Relaxed crystal structures

Sc3SBr7 (P3m1), relaxed in r2SCAN+rVV10:
{"group": "P3m1", "cell": {"a": 7.601, "c": 6.181}, "sites": [["Sc", "3d", 0.1591, 0.8409, 0], ["S", "1a", 0, 0, 0.2143], ["Br", "1b", "1/3", "2/3", 0.7442], ["Br", "3d", 0.4973, 0.5027, 0.2331], ["Br", "3d", 0.8357, 0.1643, 0.7446]]}

Sc(SO4)Cl (C2/c), relaxed in r2SCAN+rVV10:
{"group": "C2/c", "cell": {"a": 7.681, "b": 7.69, "c": 8.683, "beta": 122.9}, "sites": [["Sc", "4b", 0, 0.5, 0], ["S", "4e", 0, 0.1539, 0.25], ["Cl", "4e", 0, 0.6557, 0.25], ["O", "8f", 0.1817, 0.0421, 0.3618], ["O", "8f", 0.0344, 0.264, 0.1298]]}

Sc(SO4)Br (C2/c), relaxed in r2SCAN+rVV10:
{"group": "C2/c", "cell": {"a": 7.766, "b": 7.821, "c": 9.004, "beta": 124.19}, "sites": [["Sc", "4b", 0, 0.5, 0], ["S", "4e", 0, 0.1655, 0.25], ["Br", "4e", 0, 0.6724, 0.25], ["O", "8f", 0.1822, 0.0556, 0.3636], ["O", "8f", 0.0378, 0.2741, 0.1371]]}

Sc2O2(SO4) (C2/c), relaxed in r2SCAN+rVV10:
{"group": "C2/c", "cell": {"a": 12.28, "b": 4.062, "c": 7.739, "beta": 110.01}, "sites": [["Sc", "8f", 0.1793, 0.487, 0.0863], ["S", "4e", 0, 0.0604, 0.25], ["O", "8f", 0.2453, -0.0401, 0.1264], ["O", "8f", 1.0023, 0.2764, 0.0967], ["O", "8f", 0.1031, 0.8526, 0.3095]]}

Sc(SO4)Br (Pnma), relaxed in r2SCAN+rVV10:
{"group": "Pnma", "cell": {"a": 9.066, "b": 6.477, "c": 7.848}, "sites": [["Sc", "4c", 0.1424, 0.25, 0.2236], ["S", "4c", 0.8699, 0.25, 0.9161], ["Br", "4c", 0.9057, 0.25, 0.4206], ["O", "4c", 0.7517, 0.25, 0.0447], ["O", "4c", 0.0153, 0.25, 0.0003], ["O", "8d", 0.8558, 0.0671, 0.8066]]}

Sc(SO4)Br (P4/nmm), relaxed in r2SCAN+rVV10:
{"group": "P4/nmm", "origin": 2, "cell": {"a": 6.513, "c": 5.311}, "sites": [["Sc", "2c", 0.25, 0.25, 0.1861], ["S", "2a", 0.75, 0.25, 0], ["Br", "2c", 0.25, 0.25, 0.6724], ["O", "8i", 0.25, 0.567, 0.1628]]}
